Relaxed structures from a DFT study of the reaction B(CH3)3(g) → B(CH3)2* + CH3* (dissociative adsorption) at two neighbouring atoms of a step's edge (bare Si and bare Si) on otherwise H-covered 4H-SiC(000-1) with bilayer steps

They can include metastable forms and reference structures, such as a clean host or a free molecule. Learned potentials proposed many of the starting structures, and made any amorphous part.

A molecule (1 B, 3 C and 9 H atoms), relaxed in r2SCAN+rVV10:
13
pbc="F F F"
B 0.008 -0.034 -0.005
C -0.007 -0.059 -1.572
H 0.024 0.992 -1.894
H 0.855 -0.544 -2.033
H -0.927 -0.465 -1.999
C 1.361 -0.058 0.785
H 1.645 0.994 0.937
H 1.278 -0.481 1.789
H 2.194 -0.527 0.26
C -1.344 0.071 0.781
H -1.666 -0.965 0.963
H -1.262 0.535 1.766
H -2.157 0.54 0.222

A slab (1 B, 83 C, 79 H and 80 Si atoms), relaxed in r2SCAN+rVV10 with the first 96 atoms held:
243
Lattice="12.2996 0 0 0 21.3035 0 0 0 22.5" pbc="T T F"
H 0 0 6
H 3.075 0 6
H 6.15 0 6
H 9.225 0 6
H 1.537 2.663 6
H 4.612 2.663 6
H 7.687 2.663 6
H 10.762 2.663 6
H 0 5.326 6
H 3.075 5.326 6
H 6.15 5.326 6
H 9.225 5.326 6
H 1.537 7.989 6
H 4.612 7.989 6
H 7.687 7.989 6
H 10.762 7.989 6
H 0 10.652 6
H 3.075 10.652 6
H 6.15 10.652 6
H 9.225 10.652 6
H 1.537 13.315 6
H 4.612 13.315 6
H 7.687 13.315 6
H 10.762 13.315 6
H 0 15.978 6
H 3.075 15.978 6
H 6.15 15.978 6
H 9.225 15.978 6
H 1.537 18.641 6
H 4.612 18.641 6
H 7.687 18.641 6
H 10.762 18.641 6
Si 0 0 7.49
Si 3.075 0 7.49
Si 6.15 0 7.49
Si 9.225 0 7.49
Si 1.537 2.663 7.49
Si 4.612 2.663 7.49
Si 7.687 2.663 7.49
Si 10.762 2.663 7.49
Si 0 5.326 7.49
Si 3.075 5.326 7.49
Si 6.15 5.326 7.49
Si 9.225 5.326 7.49
Si 1.537 7.989 7.49
Si 4.612 7.989 7.49
Si 7.687 7.989 7.49
Si 10.762 7.989 7.49
Si 0 10.652 7.49
Si 3.075 10.652 7.49
Si 6.15 10.652 7.49
Si 9.225 10.652 7.49
Si 1.537 13.315 7.49
Si 4.612 13.315 7.49
Si 7.687 13.315 7.49
Si 10.762 13.315 7.49
Si 0 15.978 7.49
Si 3.075 15.978 7.49
Si 6.15 15.978 7.49
Si 9.225 15.978 7.49
Si 1.537 18.641 7.49
Si 4.612 18.641 7.49
Si 7.687 18.641 7.49
Si 10.762 18.641 7.49
C 0 1.775 8.117
C 3.075 1.775 8.117
C 6.15 1.775 8.117
C 9.225 1.775 8.117
C 1.537 4.438 8.117
C 4.612 4.438 8.117
C 7.687 4.438 8.117
C 10.762 4.438 8.117
C 0 7.101 8.117
C 3.075 7.101 8.117
C 6.15 7.101 8.117
C 9.225 7.101 8.117
C 1.537 9.764 8.117
C 4.612 9.764 8.117
C 7.687 9.764 8.117
C 10.762 9.764 8.117
C 0 12.427 8.117
C 3.075 12.427 8.117
C 6.15 12.427 8.117
C 9.225 12.427 8.117
C 1.537 15.09 8.117
C 4.612 15.09 8.117
C 7.687 15.09 8.117
C 10.762 15.09 8.117
C 0 17.753 8.117
C 3.075 17.753 8.117
C 6.15 17.753 8.117
C 9.225 17.753 8.117
C 1.537 20.416 8.117
C 4.612 20.416 8.117
C 7.687 20.416 8.117
C 10.762 20.416 8.117
Si 0.001 1.78 10.003
Si 3.074 1.777 9.998
Si 6.149 1.778 10.003
Si 9.225 1.779 10.003
Si 1.538 4.442 10.001
Si 4.609 4.436 9.996
Si 7.686 4.437 10
Si 10.764 4.44 9.999
Si 0.003 7.103 9.999
Si 3.071 7.106 10.003
Si 6.144 7.089 9.996
Si 9.228 7.1 9.999
Si 1.549 9.751 10.015
Si 4.576 9.761 10.004
Si 7.705 9.766 9.992
Si 10.772 9.76 10.001
Si 0.005 12.419 10
Si 3.068 12.427 9.996
Si 6.147 12.427 9.993
Si 9.231 12.425 9.998
Si 1.536 15.091 10.008
Si 4.611 15.092 10.007
Si 7.688 15.092 10.007
Si 10.765 15.089 10.008
Si 0 17.748 10.014
Si 3.074 17.748 10.013
Si 6.15 17.748 10.013
Si 9.226 17.748 10.014
Si 1.537 20.423 9.986
Si 4.612 20.423 9.986
Si 7.688 20.423 9.986
Si 10.762 20.423 9.986
C 1.537 0.888 10.59
C 4.612 0.888 10.589
C 7.687 0.889 10.59
C 10.762 0.889 10.59
C 3.074 3.548 10.583
C 0 3.555 10.592
C 6.149 3.554 10.592
C 9.225 3.556 10.592
C 1.536 6.217 10.577
C 4.611 6.213 10.57
C 7.685 6.219 10.587
C 10.762 6.216 10.582
C 0.001 8.872 10.634
C 6.148 8.879 10.631
C 9.227 8.873 10.633
C 1.541 11.531 10.631
C 4.61 11.542 10.618
C 7.687 11.533 10.63
C 10.763 11.532 10.631
C 0.001 14.193 10.629
C 3.074 14.198 10.628
C 6.151 14.198 10.626
C 9.225 14.194 10.629
C -0.001 19.537 10.567
C 3.075 19.537 10.567
C 6.15 19.537 10.567
C 9.225 19.537 10.567
C 3.078 8.858 10.668
C 1.537 16.868 10.663
C 4.613 16.869 10.663
C 7.688 16.868 10.663
C 10.762 16.866 10.664
H 1.54 0.886 11.691
H 4.609 0.885 11.691
H 7.687 0.883 11.692
H 10.762 0.884 11.692
H 3.07 3.533 11.682
H 0.005 3.561 11.694
H 6.144 3.557 11.693
H 9.226 3.557 11.693
H 1.541 6.21 11.675
H 4.58 6.195 11.665
H 7.69 6.198 11.687
H 10.768 6.199 11.682
H 0 19.585 11.661
H 3.075 19.585 11.661
H 6.15 19.585 11.66
H 9.225 19.585 11.661
Si 6.121 9.083 12.447
Si 0.017 8.863 12.519
Si 9.243 8.855 12.511
Si 1.545 11.499 12.523
Si 7.689 11.538 12.515
Si 10.771 11.512 12.522
Si 4.6 11.563 12.499
Si 0.003 14.17 12.518
Si 3.07 14.185 12.516
Si 6.154 14.19 12.513
Si 9.226 14.176 12.517
Si 3.098 8.756 12.624
Si 1.536 16.849 12.564
Si 10.763 16.842 12.565
Si 4.612 16.85 12.564
Si 7.69 16.851 12.564
H 3.173 5.135 12.85
H 5.77 7.321 12.959
H 9.229 7.457 13.037
H 12.292 7.46 13.034
C 1.546 9.73 13.129
C 7.69 9.712 13.136
C 10.765 9.732 13.123
C 4.616 9.811 13.113
C 0.006 12.395 13.116
C 3.068 12.414 13.116
C 6.153 12.416 13.109
C 9.229 12.392 13.121
C 10.764 15.047 13.116
C 1.534 15.057 13.115
C 4.612 15.057 13.113
C 7.692 15.058 13.114
C 3.074 17.606 13.313
C 6.151 17.605 13.312
C 9.228 17.604 13.313
C 12.298 17.603 13.314
H 3.073 18.697 13.304
H 6.152 18.696 13.304
H 9.234 18.695 13.303
H 12.292 18.694 13.303
C 2.881 5.685 13.746
H 1.785 5.724 13.758
C 5.214 7.016 13.925
B 3.561 7.154 13.9
H 5.584 5.984 13.99
H 1.508 9.741 14.227
H 7.661 9.744 14.232
H 10.769 9.733 14.222
H 4.683 9.838 14.207
H 0.006 12.4 14.217
H 3.082 12.412 14.216
H 6.14 12.421 14.21
H 9.227 12.402 14.221
H 1.536 15.044 14.216
H 4.613 15.044 14.213
H 7.688 15.046 14.215
H 10.764 15.037 14.217
H 0 17.301 14.37
H 3.074 17.303 14.369
H 6.151 17.302 14.368
H 9.226 17.303 14.369
H 3.171 5.061 14.603
H 5.702 7.583 14.725
C 3.086 7.773 15.349
H 1.995 7.774 15.45
H 3.43 8.788 15.586
H 3.466 7.127 16.152
